Relaxed structures: F-43m ZnSe(100) on P-3m1 SrMg2Bi2(0001)

6 cells of ZnSe(100) on 5 of SrMg2Bi2(0001), with [011] along [1-100]; the film is strained by +4.1% and +0.1% in the plane and −2.3% along its normal. The learned potential PET-MAD placed the film on the substrate, for up to three pairs of terminations. DFT then relaxed up to 6 Å on each side of the interface, with the rest of the substrate held and the rest of the film rigid, and the same atoms of each slab alone.

The interface (30 Bi, 30 Mg, 42 Se, 15 Sr and 42 Zn atoms), relaxed in r2SCAN+rVV10:
159
Lattice="0 8.3066 0 -11.9895 -4.1533 0 0 0 56" pbc="T T F"
Mg -9.594 -2.765 7.572
Mg -7.196 1.388 7.572
Mg -2.4 1.388 7.572
Mg -4.798 5.541 7.572
Mg -0.003 5.541 7.572
Bi -7.194 -1.383 8.143
Bi -9.592 2.771 8.143
Bi -4.796 2.771 8.143
Bi 0 2.771 8.143
Bi -2.398 6.924 8.143
Sr -11.986 -4.151 10.272
Sr -9.588 0.002 10.272
Sr -4.792 0.002 10.272
Sr -7.19 4.156 10.272
Sr -2.394 4.156 10.272
Bi -9.592 -2.769 12.302
Bi -7.194 1.384 12.302
Bi -2.398 1.384 12.302
Bi -4.796 5.538 12.302
Bi 0 5.538 12.302
Mg -7.194 -1.384 13.263
Mg -9.592 2.769 13.263
Mg -4.796 2.769 13.263
Mg 0 2.769 13.263
Mg -2.398 6.922 13.263
Mg -9.592 -2.769 15.253
Mg -7.194 1.384 15.253
Mg -2.398 1.384 15.253
Mg -4.796 5.538 15.253
Mg 0 5.538 15.253
Bi -7.194 -1.384 16.213
Bi -9.592 2.769 16.213
Bi -4.796 2.769 16.213
Bi 0 2.769 16.213
Bi -2.398 6.922 16.213
Sr -9.592 0 18.227
Sr -4.796 0 18.227
Sr 0 0 18.227
Sr -7.194 4.153 18.227
Sr -2.398 4.153 18.227
Bi -9.592 -2.769 20.241
Bi -7.194 1.384 20.241
Bi -2.398 1.384 20.241
Bi -4.796 5.538 20.241
Bi 0 5.538 20.241
Mg -7.194 -1.384 21.202
Mg -9.592 2.769 21.202
Mg -4.796 2.769 21.202
Mg 0 2.769 21.202
Mg -2.398 6.922 21.202
Mg -9.592 -2.769 23.192
Mg -7.194 1.384 23.192
Mg -2.398 1.384 23.192
Mg -4.796 5.538 23.192
Mg 0 5.538 23.192
Bi -7.194 -1.384 24.152
Bi -9.592 2.769 24.152
Bi -4.796 2.769 24.152
Bi 0 2.769 24.152
Bi -2.398 6.922 24.152
Sr -11.986 -4.147 26.111
Sr -2.404 4.159 26.111
Sr -9.652 0.002 26.178
Sr -4.738 0.002 26.177
Sr -7.195 4.125 26.195
Bi -2.292 1.449 28.038
Bi -0.113 5.604 28.037
Bi -7.197 1.327 28.232
Bi -9.624 -2.824 28.29
Bi -4.771 5.482 28.288
Mg -0.071 2.999 29.085
Mg -2.335 7.151 29.086
Mg -7.197 -1.521 29.23
Mg -9.81 2.644 29.207
Mg -4.584 2.643 29.206
Zn -10.658 -3.14 30.773
Zn -3.745 5.167 30.774
Zn -7.201 1.267 30.887
Se -11.266 -0.99 31.668
Se -3.14 -0.988 31.667
Se -11.041 3.001 31.677
Se -3.365 3.001 31.677
Se -7.202 -0.957 31.782
Se -7.203 3.441 31.788
Zn -9.256 -0.985 33.145
Zn -5.15 -0.985 33.146
Zn -1.271 3.042 33.067
Zn -1.145 7.195 33.066
Zn -9.145 3.173 33.215
Zn -5.261 3.173 33.214
Se -1.208 0.986 34.429
Se -1.208 5.139 34.43
Se -9.22 -3.041 34.514
Se -9.21 1.067 34.502
Se -5.195 1.067 34.502
Se -5.188 5.265 34.514
Zn -11.23 -3.091 35.889
Zn -7.203 1.046 35.897
Zn -11.224 1.051 35.885
Zn -3.181 1.051 35.885
Zn -7.204 5.224 35.895
Zn -3.177 5.216 35.888
Se -11.2 -1.019 37.226
Se -7.204 -1.019 37.226
Se -3.207 -1.019 37.226
Se -11.2 3.134 37.226
Se -7.204 3.134 37.226
Se -3.207 3.134 37.226
Zn -9.202 -1.019 38.637
Zn -5.205 -1.019 38.637
Zn -9.202 3.134 38.637
Zn -5.205 3.134 38.637
Zn -1.209 3.134 38.637
Zn -1.209 7.287 38.637
Se -9.202 -3.096 39.983
Se -9.202 1.058 39.983
Se -5.205 1.058 39.983
Se -1.209 1.058 39.983
Se -5.205 5.211 39.983
Se -1.209 5.211 39.983
Zn -11.2 -3.096 41.394
Zn -11.2 1.058 41.394
Zn -7.204 1.058 41.394
Zn -3.207 1.058 41.394
Zn -7.204 5.211 41.394
Zn -3.207 5.211 41.394
Se -11.2 -1.019 42.739
Se -7.204 -1.019 42.739
Se -3.207 -1.019 42.739
Se -11.2 3.134 42.739
Se -7.204 3.134 42.739
Se -3.207 3.134 42.739
Zn -9.202 -1.019 44.15
Zn -5.205 -1.019 44.15
Zn -9.202 3.134 44.15
Zn -5.205 3.134 44.15
Zn -1.209 3.134 44.15
Zn -1.209 7.287 44.15
Se -9.207 -3.081 45.492
Se -9.207 1.043 45.491
Se -1.214 1.043 45.491
Se -5.211 1.072 45.492
Se -5.21 5.196 45.491
Se -1.214 5.226 45.492
Zn -11.206 -3.096 46.923
Zn -11.205 1.06 46.922
Zn -7.21 1.057 46.923
Zn -3.212 1.06 46.922
Zn -7.209 5.213 46.922
Zn -3.213 5.21 46.923
Se -11.448 -1.018 48.318
Se -6.972 -1.018 48.321
Se -3.455 -1.018 48.318
Se -10.969 3.135 48.321
Se -7.451 3.135 48.318
Se -2.976 3.135 48.321
Zn -9.211 -1.009 48.437
Zn -5.214 3.144 48.437
Zn -1.218 7.297 48.437

The strained slab of F-43m ZnSe(100) alone (42 Se and 42 Zn atoms), relaxed in r2SCAN+rVV10:
84
Lattice="0 8.3066 0 -11.9895 -4.1533 0 0 0 30.24" pbc="T T F"
Zn -11.201 -3.099 6.688
Zn -7.206 1.054 6.689
Zn -3.208 5.208 6.69
Se -7.205 -1.204 6.764
Se -11.201 -0.84 6.763
Se -3.208 -0.84 6.765
Se -11.201 2.949 6.763
Se -3.207 2.949 6.765
Se -7.205 3.313 6.764
Zn -9.204 -1.024 8.223
Zn -5.207 -1.024 8.223
Zn -9.204 3.13 8.223
Zn -5.207 3.13 8.223
Zn -1.209 3.13 8.223
Zn -1.209 7.283 8.223
Se -9.213 -3.1 9.589
Se -9.193 1.053 9.589
Se -5.216 1.053 9.588
Se -1.201 1.053 9.589
Se -5.197 5.206 9.589
Se -1.22 5.207 9.589
Zn -11.201 -3.102 11.007
Zn -11.201 1.051 10.996
Zn -7.205 1.051 11.007
Zn -3.209 1.051 10.996
Zn -7.205 5.204 10.996
Zn -3.208 5.205 11.007
Se -11.202 -1.026 12.337
Se -7.205 -1.026 12.337
Se -3.209 -1.026 12.337
Se -11.202 3.128 12.337
Se -7.205 3.128 12.337
Se -3.209 3.128 12.337
Zn -9.204 -1.026 13.748
Zn -5.207 -1.026 13.748
Zn -9.204 3.127 13.748
Zn -5.207 3.127 13.748
Zn -1.211 3.127 13.748
Zn -1.211 7.281 13.748
Se -9.204 -3.102 15.093
Se -9.204 1.051 15.093
Se -5.207 1.051 15.093
Se -1.211 1.051 15.093
Se -5.207 5.204 15.093
Se -1.211 5.204 15.093
Zn -11.202 -3.102 16.504
Zn -11.202 1.051 16.504
Zn -7.205 1.051 16.504
Zn -3.209 1.051 16.504
Zn -7.205 5.204 16.504
Zn -3.209 5.204 16.504
Se -11.202 -1.026 17.849
Se -7.205 -1.026 17.849
Se -3.209 -1.026 17.849
Se -11.202 3.128 17.849
Se -7.205 3.128 17.849
Se -3.209 3.128 17.849
Zn -9.204 -1.026 19.26
Zn -5.207 -1.026 19.26
Zn -9.204 3.127 19.26
Zn -5.207 3.127 19.26
Zn -1.211 3.127 19.26
Zn -1.211 7.281 19.26
Se -9.209 -3.088 20.603
Se -9.209 1.036 20.602
Se -1.216 1.036 20.602
Se -5.213 1.066 20.603
Se -5.212 5.19 20.602
Se -1.216 5.219 20.603
Zn -11.208 -3.103 22.034
Zn -11.207 1.053 22.033
Zn -7.211 1.05 22.034
Zn -3.214 1.053 22.033
Zn -7.211 5.206 22.033
Zn -3.215 5.204 22.034
Se -11.45 -1.025 23.428
Se -6.974 -1.025 23.432
Se -3.457 -1.025 23.428
Se -10.971 3.129 23.432
Se -7.453 3.129 23.428
Se -2.978 3.129 23.432
Zn -9.212 -1.016 23.548
Zn -5.216 3.138 23.548
Zn -1.219 7.291 23.548

The interface (30 Bi, 30 Mg, 42 Se, 15 Sr and 42 Zn atoms), relaxed in r2SCAN+rVV10:
159
Lattice="0 8.3066 0 -11.9895 -4.1533 0 0 0 57.6" pbc="T T F"
Mg -9.594 -2.765 7.299
Mg -7.196 1.388 7.299
Mg -2.4 1.388 7.299
Mg -4.798 5.541 7.299
Mg -0.003 5.541 7.299
Bi -7.194 -1.383 7.871
Bi -9.592 2.771 7.871
Bi -4.796 2.771 7.871
Bi 0 2.771 7.871
Bi -2.398 6.924 7.871
Sr -11.986 -4.151 10
Sr -9.588 0.002 10
Sr -4.792 0.002 10
Sr -7.19 4.156 10
Sr -2.394 4.156 10
Bi -9.592 -2.769 12.03
Bi -7.194 1.384 12.03
Bi -2.398 1.384 12.03
Bi -4.796 5.538 12.03
Bi 0 5.538 12.03
Mg -7.194 -1.384 12.99
Mg -9.592 2.769 12.99
Mg -4.796 2.769 12.99
Mg 0 2.769 12.99
Mg -2.398 6.922 12.99
Mg -9.592 -2.769 14.98
Mg -7.194 1.384 14.98
Mg -2.398 1.384 14.98
Mg -4.796 5.538 14.98
Mg 0 5.538 14.98
Bi -7.194 -1.384 15.941
Bi -9.592 2.769 15.941
Bi -4.796 2.769 15.941
Bi 0 2.769 15.941
Bi -2.398 6.922 15.941
Sr -9.592 0 17.955
Sr -4.796 0 17.955
Sr 0 0 17.955
Sr -7.194 4.153 17.955
Sr -2.398 4.153 17.955
Bi -9.592 -2.769 19.968
Bi -7.194 1.384 19.968
Bi -2.398 1.384 19.968
Bi -4.796 5.538 19.968
Bi 0 5.538 19.968
Mg -7.194 -1.384 20.929
Mg -9.592 2.769 20.929
Mg -4.796 2.769 20.929
Mg 0 2.769 20.929
Mg -2.398 6.922 20.929
Mg -9.592 -2.769 22.919
Mg -7.194 1.384 22.919
Mg -2.398 1.384 22.919
Mg -4.796 5.538 22.919
Mg 0 5.538 22.919
Bi -7.194 -1.384 23.88
Bi -9.592 2.769 23.88
Bi -4.796 2.769 23.88
Bi 0 2.769 23.88
Bi -2.398 6.922 23.88
Sr -9.694 0.045 25.839
Sr -7.206 4.174 25.758
Sr -0.046 8.22 25.935
Sr -4.725 0.054 25.974
Sr -2.358 4.07 25.952
Bi -9.558 -2.705 27.575
Bi -4.935 5.518 27.766
Bi -11.951 1.252 28.052
Bi -2.326 1.171 28.153
Mg -11.839 -1.576 28.946
Mg -2.471 6.619 28.943
Mg -9.958 3.127 29.035
Mg -7.302 -2.007 29.097
Bi -7.029 2.499 29.203
Mg -4.136 3.07 29.201
Se -7.681 0.06 30.687
Se -11.231 -3.609 30.791
Se -2.728 4.643 30.826
Zn -10.025 0.199 31.923
Zn -0.463 4.413 31.92
Zn -5.949 0.303 32.285
Zn -4.551 4.502 32.319
Zn -9.619 4.497 32.523
Zn -0.799 0.263 32.552
Se -9.225 2.323 33.431
Se -5.229 2.374 33.392
Se -5.231 -1.743 33.456
Se -1.23 2.404 33.517
Se -1.183 6.446 33.525
Se -9.206 -1.706 33.557
Zn -11.233 -1.784 34.945
Zn -7.225 -1.784 34.949
Zn -3.217 2.331 34.895
Zn -11.177 2.375 34.926
Zn -7.257 2.421 34.862
Zn -3.183 6.554 34.902
Se -7.204 0.333 36.229
Se -3.241 4.443 36.217
Se -11.207 -3.862 36.277
Se -11.21 0.301 36.265
Se -3.227 0.292 36.256
Se -7.21 4.449 36.25
Zn -9.214 0.301 37.659
Zn -5.218 0.301 37.659
Zn -1.221 0.301 37.659
Zn -9.214 4.454 37.659
Zn -5.218 4.454 37.659
Zn -1.221 4.454 37.659
Se -9.214 -1.776 39.005
Se -5.218 -1.776 39.005
Se -9.214 2.377 39.005
Se -5.218 2.377 39.005
Se -1.221 2.377 39.005
Se -1.221 6.531 39.005
Zn -11.213 -1.776 40.416
Zn -7.216 -1.776 40.416
Zn -11.213 2.377 40.416
Zn -7.216 2.377 40.416
Zn -3.22 2.377 40.416
Zn -3.22 6.531 40.416
Se -11.213 -3.853 41.761
Se -11.213 0.301 41.761
Se -7.216 0.301 41.761
Se -3.22 0.301 41.761
Se -7.216 4.454 41.761
Se -3.22 4.454 41.761
Zn -9.214 0.301 43.172
Zn -5.218 0.301 43.172
Zn -1.221 0.301 43.172
Zn -9.214 4.454 43.172
Zn -5.218 4.454 43.172
Zn -1.221 4.454 43.172
Se -9.214 -1.776 44.517
Se -5.218 -1.776 44.517
Se -9.214 2.377 44.517
Se -5.218 2.377 44.517
Se -1.221 2.377 44.517
Se -1.221 6.531 44.517
Zn -11.237 -1.772 45.922
Zn -7.19 -1.773 45.923
Zn -11.187 2.38 45.923
Zn -7.24 2.381 45.922
Zn -3.194 2.381 45.923
Zn -3.244 6.535 45.922
Se -11.219 -3.85 47.286
Se -11.215 0.304 47.288
Se -7.222 0.303 47.286
Se -3.222 0.304 47.288
Se -7.218 4.457 47.288
Se -3.225 4.457 47.286
Zn -9.215 -0.243 48.595
Zn -1.222 -0.243 48.595
Zn -5.221 0.842 48.59
Zn -5.218 3.91 48.595
Zn -9.218 4.995 48.59
Zn -1.225 4.995 48.59
Se -9.224 -1.78 50.291
Se -5.228 2.373 50.291
Se -1.231 6.527 50.291

The strained slab of F-43m ZnSe(100) alone (42 Se and 42 Zn atoms), relaxed in r2SCAN+rVV10:
84
Lattice="0 8.3066 0 -11.9895 -4.1533 0 0 0 33.6" pbc="T T F"
Se -11.228 -3.859 6.902
Se -7.232 0.295 6.902
Se -3.235 4.45 6.902
Zn -8.726 0.312 8.638
Zn -5.739 0.311 8.639
Zn -0.733 0.311 8.637
Zn -9.735 4.466 8.639
Zn -4.729 4.464 8.638
Zn -1.742 4.465 8.639
Se -9.231 -1.767 9.884
Se -5.233 -1.768 9.884
Se -9.229 2.386 9.884
Se -5.235 2.386 9.884
Se -1.236 2.385 9.884
Se -1.238 6.539 9.884
Zn -7.232 -1.797 11.31
Zn -11.229 -1.744 11.312
Zn -11.228 2.356 11.309
Zn -7.232 2.409 11.312
Zn -3.235 2.356 11.31
Zn -3.236 6.562 11.312
Se -11.227 -3.848 12.636
Se -7.231 0.305 12.636
Se -3.234 4.458 12.636
Se -11.227 0.307 12.658
Se -3.234 0.306 12.658
Se -7.231 4.46 12.658
Zn -9.229 0.305 14.057
Zn -5.232 0.305 14.057
Zn -1.236 0.305 14.057
Zn -9.229 4.458 14.057
Zn -5.232 4.458 14.057
Zn -1.236 4.458 14.057
Se -9.229 -1.772 15.402
Se -5.232 -1.772 15.402
Se -9.229 2.381 15.402
Se -5.232 2.381 15.402
Se -1.236 2.381 15.402
Se -1.236 6.535 15.402
Zn -11.227 -1.772 16.813
Zn -7.231 -1.772 16.813
Zn -11.227 2.381 16.813
Zn -7.231 2.381 16.813
Zn -3.234 2.381 16.813
Zn -3.234 6.535 16.813
Se -11.227 -3.849 18.159
Se -11.227 0.305 18.159
Se -7.231 0.305 18.159
Se -3.234 0.305 18.159
Se -7.231 4.458 18.159
Se -3.234 4.458 18.159
Zn -9.229 0.305 19.57
Zn -5.232 0.305 19.57
Zn -1.236 0.305 19.57
Zn -9.229 4.458 19.57
Zn -5.232 4.458 19.57
Zn -1.236 4.458 19.57
Se -9.229 -1.772 20.915
Se -5.232 -1.772 20.915
Se -9.229 2.381 20.915
Se -5.232 2.381 20.915
Se -1.236 2.381 20.915
Se -1.236 6.535 20.915
Zn -11.252 -1.768 22.32
Zn -7.205 -1.769 22.321
Zn -11.201 2.385 22.321
Zn -7.255 2.385 22.32
Zn -3.208 2.385 22.321
Zn -3.259 6.539 22.32
Se -11.233 -3.846 23.683
Se -11.229 0.308 23.686
Se -7.237 0.307 23.683
Se -3.236 0.308 23.686
Se -7.233 4.461 23.686
Se -3.24 4.461 23.683
Zn -9.229 -0.239 24.992
Zn -1.236 -0.239 24.992
Zn -5.236 0.846 24.988
Zn -5.233 3.914 24.992
Zn -9.233 4.999 24.988
Zn -1.24 4.999 24.988
Se -9.239 -1.776 26.689
Se -5.242 2.377 26.689
Se -1.246 6.531 26.689
